Relaxed point defects in CaTiO3 (Pnma)

Each is one defect in a periodic cell, named by the atoms that it adds and removes. Nearby atoms may have rearranged, and its site needn't be the most stable one. Unless it was free, the lattice is the bulk crystal's, which may come from another functional.

One Ca vacancy (Ca15O48Ti16, charge -2), relaxed in r2SCAN:
79
Lattice="0 0 10.7239 -5.4511 -7.6232 5.362 5.4511 -7.6232 5.362" pbc="T T T"
Ca -0.242 -1.916 2.729
O 1.15 -3.51 3.799
O -1.577 -3.497 4.238
O -0.11 -5.721 4.938
Ti -0.012 -7.634 5.379
Ca -2.485 -5.717 5.418
Ca 2.971 -5.72 5.392
Ti -0.012 -3.796 5.378
O 0.117 -1.914 5.784
O -3.806 -7.39 6.423
O 1.584 -7.299 6.488
O 1.582 -4.142 6.49
O 4.267 -7.367 6.876
O -1.133 -7.326 6.916
O -1.135 -4.112 6.916
O -2.614 -9.531 7.624
O 2.818 -9.529 7.644
Ti -2.713 -11.42 8.035
Ti 2.706 -11.428 8.039
Ti -2.806 -7.586 8.036
Ti 2.76 -7.589 8.027
Ca 0.198 -5.718 7.999
Ca -0.251 -9.524 8.089
Ca -0.252 -1.912 8.088
O -2.72 -5.718 8.444
O 2.565 -5.72 8.48
O 1.133 -11.129 9.152
O -4.256 -8.018 9.192
O 1.149 -7.943 9.168
O 1.146 -3.496 9.168
O -1.569 -11.136 9.589
O -1.572 -7.938 9.602
O 3.884 -7.942 9.599
O -1.572 -3.499 9.6
O -0.086 -13.342 10.28
O -0.107 -5.718 10.314
Ca -2.946 -9.543 10.677
Ca 2.481 -9.532 10.673
Ti -0.009 -7.64 10.703
Ti -0.002 -3.803 10.698
Ti 0.001 -15.216 10.778
Ti 0.01 -11.473 10.773
Ca -2.482 -5.72 10.772
Ca 2.976 -5.716 10.771
O 0.102 -9.53 11.144
O 0.101 -1.907 11.144
O 1.643 -11.669 11.787
O -3.849 -7.323 11.835
O 1.59 -7.31 11.838
O 1.587 -4.125 11.839
O -1.185 -11.698 12.239
O -1.137 -7.316 12.291
O 4.314 -7.334 12.268
O -1.142 -4.122 12.29
O -2.633 -9.536 13.004
O 2.836 -9.529 12.985
Ti -2.685 -11.473 13.382
Ti 2.65 -11.478 13.402
Ti -2.749 -7.636 13.407
Ti 2.735 -7.644 13.393
Ca 0.252 -5.718 13.352
Ca -0.24 -9.521 13.451
O -2.835 -5.721 13.829
O 2.643 -5.718 13.806
O -4.315 -7.935 14.511
O 1.151 -7.93 14.522
O 1.197 -11.041 14.558
O -1.565 -11.122 14.96
O -1.577 -7.945 14.962
O 3.883 -7.924 14.951
O -0.066 -13.342 15.754
Ti 0.012 -15.209 16.033
Ti 0.012 -11.464 16.033
Ca -2.97 -9.531 16.036
Ca 2.507 -9.513 16.041
O 0.118 -9.528 16.509
O 1.6 -11.743 17.2
O -1.139 -11.727 17.631
Ca 0.223 -13.342 18.683
